Relaxed surfaces of Sc5Tl3O12 (P1)

Miller indices refer to the conventional cell with roughly a = 8.7 Å, b = 8.7 Å, c = 8.7 Å, alpha = 109.1°, beta = 109.1°, gamma = 109.1°. A slab's termination, or an adsorbate's site, needn't be the most stable one. Unless it was free, the lattice is the bulk crystal's, which may come from another functional.

A (111) slab (96 O, 40 Sc and 24 Tl atoms), relaxed in r2SCAN with the first 74 atoms held:
160
Lattice="14.2597 0 0 7.1289 12.38 0 0 0 25.8215" pbc="T T F"
O 19.308 9.01 10.635
O 12.435 3.482 10.679
O 13.936 12.178 10.719
O 11.099 12.32 10.669
O 10.925 5.982 10.772
O 17.906 6.539 10.795
O 6.918 6.096 10.933
O 5.451 3.092 10.958
O 9.02 3.444 10.962
Sc 15.77 11.183 11.247
Tl 7.324 1.933 11.303
Sc 5.098 5.133 11.329
Sc 8.925 5.523 11.304
Sc 16.045 5.464 11.293
Sc 10.95 8.127 11.25
Tl 7.074 8.236 11.431
Sc 14.253 8.302 11.411
Tl 3.549 2.103 11.455
Tl 10.693 2.119 11.467
Sc 14.042 2.28 11.587
Sc 12.72 5.324 11.589
Sc 17.535 8.409 11.593
Sc 12.506 11.033 11.644
Tl 19.526 11.176 11.569
Tl 9.17 11.516 11.598
O 12.477 0.956 12.014
O 1.575 1.339 12.014
O 7.334 10.357 11.972
O 14.579 4.242 12.123
O 9.047 0.661 12.228
O 3.232 4.296 12.208
O 9.174 7.478 12.177
O 10.715 9.944 12.192
O 17.474 10.504 12.163
O 15.834 7.277 12.377
O 12.591 7.427 12.371
O 14.337 10.14 12.486
O 8.784 5.042 13.335
O 5.551 5.189 13.342
O 7.036 2.267 13.432
O 12.178 4.891 13.578
O 18.229 8.201 13.612
O 12.434 11.743 13.621
O 3.794 1.863 13.714
O 10.776 2.42 13.738
O 6.806 8.059 13.661
O 14.047 1.977 13.875
O 19.71 11.353 13.901
O 9.019 11.705 13.905
Sc 8.915 1.345 14.235
Sc 1.795 1.404 14.247
Sc 3.82 4.008 14.193
Sc 8.64 7.064 14.19
Tl 7.322 10.194 14.245
Sc 12.228 1.014 14.272
Tl 14.203 4.117 14.373
Sc 7.123 4.183 14.353
Tl 10.692 10.38 14.409
Tl 17.807 10.364 14.398
Sc 5.589 1.205 14.531
Sc 10.405 4.29 14.535
Tl 12.396 7.057 14.511
Tl 16.3 7.397 14.54
Sc 14.04 10.541 14.53
Sc 5.376 6.914 14.587
O 14.464 6.238 14.914
O 12.476 9.217 14.956
O 15.834 9.6 14.957
O 7.449 0.123 15.066
O 2.044 3.359 15.12
O 3.584 5.825 15.134
O 10.344 6.385 15.106
O 10.362 0.177 15.151
O 9.046 8.922 15.17
O 12.557 0.945 7.562
O 1.653 1.028 7.556
O 7.179 10.416 7.557
O 5.164 0.875 7.882
O 14.008 3.98 7.854
O 11.008 4.107 7.918
O 12.554 7.301 7.854
O 15.978 7.558 7.885
O 14.096 10.138 7.945
O 17.993 10.132 7.907
O 10.765 10.616 7.915
O 5.268 7.464 7.996
Sc 21.382 12.377 8.249
Tl 14.388 6.068 8.261
Sc 12.213 9.286 8.425
Sc 16.095 9.582 8.405
Sc 18.223 12.175 8.435
Sc 15.661 2.83 8.463
Tl 10.801 6.206 8.511
Tl 17.758 6.402 8.51
Sc 5.606 9.457 8.543
Sc 8.895 9.752 8.461
Tl 14.123 12.246 8.481
Sc 3.244 0.169 8.577
Sc 12.522 2.732 8.64
Tl 5.304 2.861 8.641
Tl 9.229 3.271 8.663
O 7.497 2.105 8.855
O 5.357 4.937 8.899
O 8.669 5.554 8.869
Sc 6.857 6.437 8.869
O 16.294 4.878 9.199
O 7.475 8.361 9.213
O 10.358 8.354 9.244
O 16.213 11.628 9.19
O 10.728 1.634 9.301
O 3.199 2.274 9.264
O 19.796 11.475 9.443
O 8.702 11.465 9.46
O 14.294 1.863 9.565
O 15.932 9.165 10.399
O 12.672 9.313 10.405
O 14.164 6.393 10.472
O 8.713 3.159 15.327
O 5.461 3.31 15.333
O 7.213 6.046 15.407
O 1.627 0.927 16.245
O 12.667 1.007 16.266
O 7.11 10.558 16.351
O 13.891 3.936 16.548
O 5.162 0.704 16.578
O 5.251 7.61 16.563
O 18.063 10.103 16.622
O 11.071 4.225 16.653
O 10.821 10.685 16.653
Sc 12.202 9.221 17.017
Sc 16.057 9.727 17.019
O 13.985 10.179 16.977
O 12.734 7.152 17.059
O 16.227 7.686 17.123
Sc 15.74 2.913 17.183
Tl 14.509 6.066 17.231
Sc 18.106 12.268 17.218
Tl 7.193 0.128 17.326
Sc 3.146 0.212 17.339
Sc 8.918 9.616 17.272
Sc 12.527 2.658 17.383
Tl 3.586 6.174 17.371
Tl 10.522 6.265 17.366
Sc 6.946 6.474 17.401
Sc 5.719 9.564 17.368
Sc 14.254 0.024 17.511
Tl 5.236 2.978 17.544
Tl 9.116 3.211 17.571
O 10.481 8.338 17.828
O 16.199 11.61 17.823
O 16.126 4.903 17.911
O 7.386 8.378 17.934
O 10.711 1.807 17.99
O 3.275 2.215 17.981
O 5.401 5.177 17.982
O 8.605 5.333 17.954
O 7.214 2.201 18.094
O 14.232 1.956 18.231
O 19.719 11.413 18.218
O 8.838 11.468 18.221

A (-311) slab (96 O, 40 Sc and 24 Tl atoms), relaxed in r2SCAN with the first 73 atoms held:
160
Lattice="14.2868 0 0 7.1066 12.4742 0 0 0 25.7983" pbc="T T F"
O 8.825 1.082 10.681
O 14.608 4.196 10.67
O 15.823 6.867 10.821
O 10.26 10.246 10.781
O 10.334 4.076 10.863
O 12.595 7.014 10.909
O 9.185 7.191 10.902
O 7.413 10.353 10.893
Sc 14.555 2.016 11.2
Sc 5.33 4.833 11.2
Tl 12.467 4.82 11.189
Sc 8.641 5.197 11.214
Sc 10.919 8.276 11.232
Tl 12.222 11.403 11.284
Tl 10.723 1.918 11.411
Tl 7.126 8.173 11.427
Sc 14.272 8.211 11.399
Tl 3.543 1.98 11.478
Tl 6.993 1.882 11.616
Sc 16.319 4.958 11.552
Sc 17.511 8.04 11.618
Sc 19.855 11.221 11.64
Sc 16.106 11.488 11.606
Sc 8.853 11.595 11.663
O 19.328 9.151 11.84
O 15.928 9.449 11.876
O 12.706 2.655 11.987
O 3.876 6.078 11.998
O 18.049 12.176 11.954
O 6.796 6.011 12.087
O 12.656 9.421 12.067
O 14.209 0.22 12.214
O 14.162 12.074 12.155
O 1.767 2.848 12.448
O 5.225 3.183 12.506
O 10.631 12.455 12.519
O 8.966 4.94 13.279
O 10.591 8.116 13.281
O 12.379 5.186 13.36
O 14.343 7.926 13.488
O 15.952 5.224 13.596
O 7.449 8.338 13.585
O 10.281 1.913 13.695
O 8.664 11.009 13.736
O 7.435 2.021 13.807
O 17.461 8.218 13.778
O 19.722 11.156 13.824
O 16.312 11.332 13.817
Sc 7.396 6.158 14.114
Tl 5.307 8.961 14.104
Sc 12.457 8.975 14.114
Sc 15.769 9.339 14.129
Sc 18.046 12.418 14.147
Tl 12.243 3.071 14.199
Tl 3.563 6.06 14.325
Tl 14.254 12.315 14.341
Sc 7.113 12.352 14.314
Tl 10.671 6.122 14.393
Sc 1.84 3.155 14.521
Tl 14.121 6.024 14.531
Sc 9.16 9.1 14.467
Sc 10.352 12.182 14.533
Sc 5.589 2.888 14.555
Sc 8.874 3.262 14.578
O 5.062 0.819 14.755
O 1.663 1.117 14.791
O 3.784 3.843 14.869
O 5.547 6.797 14.902
O 11.003 10.22 14.913
O 12.677 1.089 14.982
O 13.924 10.152 15.002
O 14.183 3.741 15.07
O 7.05 4.362 15.128
O 5.267 9.218 7.47
O 15.923 9.202 7.541
O 17.835 12.357 7.569
O 7.193 12.26 7.769
O 14.499 12.459 7.81
O 3.34 0.114 7.871
O 2.08 3.017 7.946
O 8.888 9.321 7.899
O 5.43 2.957 7.962
O 17.436 6.046 8.017
O 14.463 6.165 8.026
Tl 5.413 0.747 8.142
O 8.696 2.76 8.131
Tl 17.77 10.278 8.212
Sc 12.491 0.571 8.44
Sc 1.56 1.044 8.356
Sc 3.749 4.146 8.384
Tl 14.457 4.097 8.446
Tl 4.976 7.302 8.45
Tl 10.565 10.396 8.472
Sc 14.602 10.414 8.464
Sc 9.16 0.782 8.58
Sc 7.145 3.948 8.585
Tl 6.945 10.208 8.555
Sc 15.979 7.451 8.673
Sc 10.341 3.836 8.818
O 12.095 4.967 8.821
O 8.787 5.365 8.848
Sc 12.754 6.997 8.878
Sc 9.004 7.395 8.86
O 10.98 7.947 8.979
O 12.56 10.901 8.978
O 11.086 1.961 9.136
O 13.981 2.019 9.112
O 5.573 5.307 9.155
O 7.034 7.898 9.255
O 14.126 8.527 9.343
O 17.701 8.409 9.598
O 16.053 11.194 9.575
O 19.52 11.502 9.647
O 1.826 0.797 10.368
O 5.255 1.037 10.435
O 3.478 3.962 10.385
O 7.235 3.805 10.591
O 10.644 4.129 15.438
O 8.887 7.006 15.357
O 12.346 7.305 15.418
O 16.077 9.106 16.161
O 17.759 12.281 16.156
O 19.356 9.244 16.312
O 7.206 12.058 16.391
O 7.436 0.051 16.479
O 17.311 6.019 16.545
O 8.865 9.438 16.539
O 8.626 2.697 16.645
O 5.465 2.728 16.827
O 2.14 3.012 16.809
O 10.228 12.393 16.82
Sc 1.454 1.073 16.856
Sc 3.799 4.148 16.896
O 14.494 5.992 16.863
Tl 5.301 0.59 17.018
Sc 12.434 0.65 17.069
Sc 7.152 4.13 17.129
Sc 14.529 10.306 17.075
Sc 9.286 0.705 17.236
Tl 10.822 10.088 17.222
Tl 13.987 3.945 17.328
Tl 5.075 7.215 17.315
Sc 15.963 7.5 17.314
Sc 10.393 3.861 17.418
Sc 12.63 7.047 17.434
Sc 8.9 7.267 17.386
Tl 6.857 10.09 17.384
O 14.002 1.904 17.723
O 5.476 5.141 17.712
O 8.79 5.225 17.721
Tl 17.807 10.202 17.713
O 10.934 1.921 17.792
O 12.062 5.04 17.796
O 10.803 7.907 17.833
O 14.097 8.415 17.832
O 12.611 11.04 17.791
O 7.112 7.99 18.012
O 16.029 11.306 18.155
O 19.593 11.39 18.241
O 17.593 8.11 18.391

A (11-3) slab (96 O, 40 Sc and 24 Tl atoms), relaxed in r2SCAN with the first 74 atoms held:
160
Lattice="14.2597 0 0 -7.1322 12.4623 0 0 0 25.8955" pbc="T T F"
O 5.453 9.68 10.707
O 7.037 12.287 10.673
O 6.921 0.339 10.801
O 5.555 2.913 10.866
O -3.158 6.31 10.856
O 10.928 0.224 10.962
O 8.788 2.954 11.007
O -0.321 6.403 10.973
O 12.181 3.233 11.07
Sc 8.928 0.878 11.22
Sc 1.789 0.887 11.28
Sc 12.723 1.212 11.314
Sc 10.408 4.335 11.323
Tl 9.173 7.451 11.31
Sc -0.217 10.541 11.267
Tl -0.053 4.239 11.54
Sc 7.126 4.198 11.484
Tl -3.565 10.48 11.459
Tl 3.55 10.474 11.478
Sc 5.101 1.03 11.58
Tl 5.269 7.536 11.641
Sc 3.824 4.104 11.702
Sc 1.513 7.23 11.739
Tl 7.325 10.386 11.688
Sc -1.751 7.654 11.75
O 2.047 5.193 12.01
O 5.464 5.393 11.995
O 1.577 11.254 12.015
O 3.235 2.135 12.082
O 8.708 5.448 12.135
O 3.217 8.318 12.08
O 0.323 2.073 12.161
O 7.337 8.185 12.282
O 0.08 8.743 12.317
O -1.781 11.379 12.377
O -3.543 8.529 12.599
O -5.212 11.678 12.585
O 9.024 1.238 13.296
O 12.439 0.958 13.353
O 10.779 4.196 13.351
O 5.455 1.35 13.63
O 7.039 3.958 13.596
O -0.209 4.472 13.724
O -1.576 7.046 13.789
O 3.972 10.443 13.779
O 3.798 4.357 13.885
O 1.657 7.087 13.93
O 6.808 10.536 13.896
O 5.051 7.366 13.993
Sc 1.798 5.011 14.143
Sc -0.215 2.211 14.19
Sc 8.918 5.02 14.203
Sc 5.593 5.345 14.237
Sc 3.278 8.467 14.246
Tl 2.043 11.584 14.233
Tl 3.552 2.145 14.401
Tl 10.697 2.15 14.382
Sc -0.004 8.331 14.407
Sc -2.029 5.163 14.503
Tl 7.076 8.372 14.463
Tl 7.327 2.056 14.611
Sc -3.307 8.237 14.625
Tl -1.861 11.668 14.564
Sc -5.618 11.363 14.662
Sc 5.379 11.787 14.673
O 1.579 2.924 14.938
O -5.083 9.326 14.933
O -1.666 9.526 14.918
O 10.365 6.268 15.005
O -3.913 12.451 15.003
O 7.452 6.206 15.084
O 1.577 9.581 15.058
O 0.082 0.413 15.24
O 0.207 12.318 15.205
O 1.871 5.27 7.465
O 5.505 5.263 7.573
O 3.525 8.445 7.585
O -1.75 5.438 7.822
O -0.106 8.292 7.866
O 6.98 8.595 7.927
O -3.434 8.663 7.995
O -2.125 11.52 8.033
O 3.953 2.088 8.076
O 6.908 2.213 8.092
O -5.437 11.313 8.097
Tl 3.63 6.334 8.18
O 5.529 11.31 8.17
Sc 3.324 0.175 8.445
Sc 8.853 9.249 8.352
Sc -1.607 9.538 8.427
Tl 2.173 3.349 8.491
Tl -3.448 6.466 8.548
Sc 6.821 6.508 8.488
Sc 1.789 9.09 8.519
Tl 6.891 0.16 8.558
Tl 0.222 6.254 8.638
Sc 5.128 9.332 8.574
Tl -1.87 3.466 8.75
Sc 5.411 3.535 8.749
Sc 7.148 12.392 8.661
O 12.607 1.353 8.94
Sc 3.868 12.372 8.921
O 9.272 1.036 9.026
Sc 8.595 3.038 8.976
O 10.266 4.151 9.034
O 8.803 7.059 9.037
O 1.532 1.321 9.2
O 3.169 10.49 9.212
O 0.276 10.555 9.174
O 0.221 4.032 9.366
O 7.248 4.594 9.437
O 5.289 7.277 9.491
O 3.698 4.482 9.664
O 1.885 7.544 9.728
O 3.634 0.034 10.435
O -1.83 9.301 10.432
O -5.26 9.555 10.383
O 12.476 3.041 15.322
O 10.727 0.186 15.512
O 9.044 3.338 15.502
O 5.313 5.128 16.24
O 3.631 8.341 16.231
O 2.003 5.305 16.258
O -0.138 8.092 16.505
O 4.066 2.083 16.626
O -1.772 5.555 16.592
O 6.956 8.659 16.621
O 5.617 11.18 16.697
O -3.276 8.56 16.873
Sc 8.954 9.105 16.947
O -5.483 11.167 16.916
Sc 3.272 0.206 17.034
O 6.867 2.032 16.989
Sc -1.512 9.57 16.98
O -2.189 11.523 17.079
Sc 0.009 0.104 17.223
Sc 6.912 6.367 17.178
Sc 1.835 9.171 17.165
Tl 2.052 3.28 17.327
Tl 10.536 6.143 17.314
Sc 5.005 9.223 17.319
Sc 5.425 3.549 17.422
Tl 0.269 6.139 17.437
Sc 8.723 3.068 17.525
Sc 3.823 12.346 17.501
Tl 0.22 12.456 17.479
Tl -1.779 3.282 17.597
Tl 3.584 6.249 17.697
O 1.619 1.204 17.807
O 8.779 7.153 17.771
O 0.258 10.404 17.806
O 9.308 1.072 17.903
O 12.595 1.112 17.902
O 7.287 4.462 17.923
O 3.341 10.408 17.902
O 10.476 4.007 18.024
O 0.119 4.108 18.222
O 5.378 7.343 18.185
O 1.83 7.435 18.291
O 3.773 4.184 18.448

A (1-31) slab (96 O, 40 Sc and 24 Tl atoms), relaxed in r2SCAN with the first 73 atoms held:
160
Lattice="14.2858 0 0 7.1085 12.4758 0 0 0 25.8248" pbc="T T F"
O 14.387 0.261 10.657
O 14.587 12.124 10.703
O 15.855 2.777 10.766
O 7.448 6.036 10.78
O 10.289 6.181 10.85
O 9.197 9.223 10.938
O 15.854 9.553 10.861
O 10.323 12.321 10.877
O 12.577 9.419 10.952
Sc 8.618 11.227 11.2
Sc 19.608 11.632 11.234
Tl 7.39 1.899 11.255
Sc 10.935 8.141 11.27
Tl 12.431 11.566 11.266
Tl 12.275 5.005 11.382
Tl 3.501 1.997 11.481
Tl 10.713 1.976 11.467
Tl 7.146 8.205 11.459
Sc 14.281 8.258 11.478
Sc 5.588 5.21 11.63
Sc 17.534 8.37 11.648
Sc 16.341 11.43 11.646
Sc 14.112 2.039 11.668
Sc 8.884 4.868 11.699
Sc 16.115 4.883 11.672
O 15.915 6.963 11.917
O 5.061 7.255 11.866
O 3.797 4.207 11.978
O 6.779 10.376 11.97
O 5.469 1.211 12.087
O 12.693 7.019 12.106
O 18.159 10.354 12.074
O 14.187 4.251 12.186
O 7.053 3.827 12.296
O 12.456 0.812 12.509
O 9.067 1.008 12.535
O 10.669 3.965 12.546
O 10.609 8.288 13.319
O 9.03 11.529 13.279
O 12.501 11.16 13.457
O 7.459 7.981 13.617
O 14.368 8.593 13.571
O 14.606 1.893 13.695
O 15.836 11.109 13.68
O 3.162 2.037 13.765
O 8.727 5.41 13.776
O 17.481 8.178 13.792
O 16.355 5.08 13.852
O 5.45 5.275 13.867
Sc 15.776 7.083 14.114
Sc 12.48 7.489 14.149
Sc 3.807 3.998 14.185
Tl 5.303 7.422 14.18
Tl 7.371 10.232 14.17
Tl 5.147 0.861 14.297
Sc 7.153 4.114 14.392
Tl 14.304 4.062 14.373
Tl 10.694 10.309 14.382
Tl 17.768 10.33 14.395
Sc 12.746 1.066 14.545
Sc 1.756 0.725 14.614
Sc 8.988 0.74 14.586
Sc 10.407 4.227 14.563
Sc 9.213 7.287 14.561
Sc 14.093 10.371 14.583
O 8.788 2.819 14.832
O 12.219 3.112 14.781
O 10.955 0.064 14.892
O 13.938 6.232 14.885
O 5.565 2.875 15.02
O 11.032 6.211 14.988
O 5.45 9.543 15.001
O 7.059 0.107 15.1
O 3.631 4.006 7.577
O 16.04 7.275 7.551
O 5.378 7.108 7.66
O 10.476 3.831 7.866
O 14.526 3.819 7.861
O 7.261 4.299 7.931
O 9.291 0.946 7.991
O 12.592 0.979 7.998
O 17.473 10.359 8.026
O 1.613 1.156 8.149
O 8.783 7.008 8.069
O 14.477 10.266 8.052
Tl 12.515 3.154 8.237
Sc 8.702 2.924 8.346
Tl 3.538 6.116 8.289
Tl 14.569 5.97 8.409
Tl 14.462 12.31 8.441
Sc 18.033 12.265 8.418
Sc 5.364 3.394 8.454
Tl 10.522 6.001 8.536
Tl 19.302 9.104 8.494
Sc 0.029 0.023 8.655
Sc 2.091 3.117 8.663
Sc 6.938 6.182 8.704
Sc 16.019 9.009 8.741
Sc 3.24 0.093 8.846
O 12.059 11.422 8.835
O 6.83 1.876 8.911
Sc 8.976 8.979 8.909
Sc 12.738 9.437 8.898
O 8.75 11.046 8.941
O 10.978 8.435 8.999
O 12.508 5.434 9.095
O 3.953 2.001 9.238
O 19.876 11.124 9.198
O 7.032 8.448 9.295
O 14.134 7.981 9.404
O 5.317 4.966 9.644
O 16.276 5.125 9.631
O 17.73 8.054 9.653
O 9.039 3.192 10.369
O 17.753 12.437 10.424
O 12.511 2.835 10.535
O 7.008 12.166 15.204
O 12.428 9.154 15.426
O 9.028 9.33 15.442
O 10.642 12.287 15.466
O 16.155 7.375 16.148
O 3.558 4.159 16.218
O 5.268 7.056 16.367
O 14.603 3.813 16.519
O 7.268 4.435 16.456
O 8.791 6.903 16.607
O 17.338 10.402 16.639
O 1.542 1.245 16.689
O 14.518 10.381 16.694
O 9.305 0.914 16.845
O 10.266 4.019 16.826
O 12.62 1.221 16.901
Sc 8.599 2.878 16.872
Sc 18.104 12.272 16.934
Sc 5.362 3.337 17.129
Tl 12.44 3.326 17.078
Tl 14.54 6.068 17.219
Sc 7.159 12.304 17.198
Sc 2.225 3.19 17.29
Sc 6.847 6.309 17.346
Tl 10.795 6.297 17.277
Sc 16.005 8.93 17.342
Tl 14.023 12.451 17.328
Sc 3.3 0.061 17.443
Tl 19.437 9.175 17.404
Sc 12.651 9.385 17.424
Sc 8.891 9.085 17.454
O 6.894 2.036 17.744
O 8.795 11.171 17.741
O 3.854 2.002 17.82
Tl 3.61 6.168 17.771
O 19.788 11.276 17.755
O 12.112 11.379 17.817
O 10.826 8.461 17.854
O 12.543 5.284 17.976
O 14.14 8.124 17.986
O 7.123 8.314 18.039
O 16.184 4.996 18.33
O 5.467 5.078 18.263
O 17.681 8.258 18.393
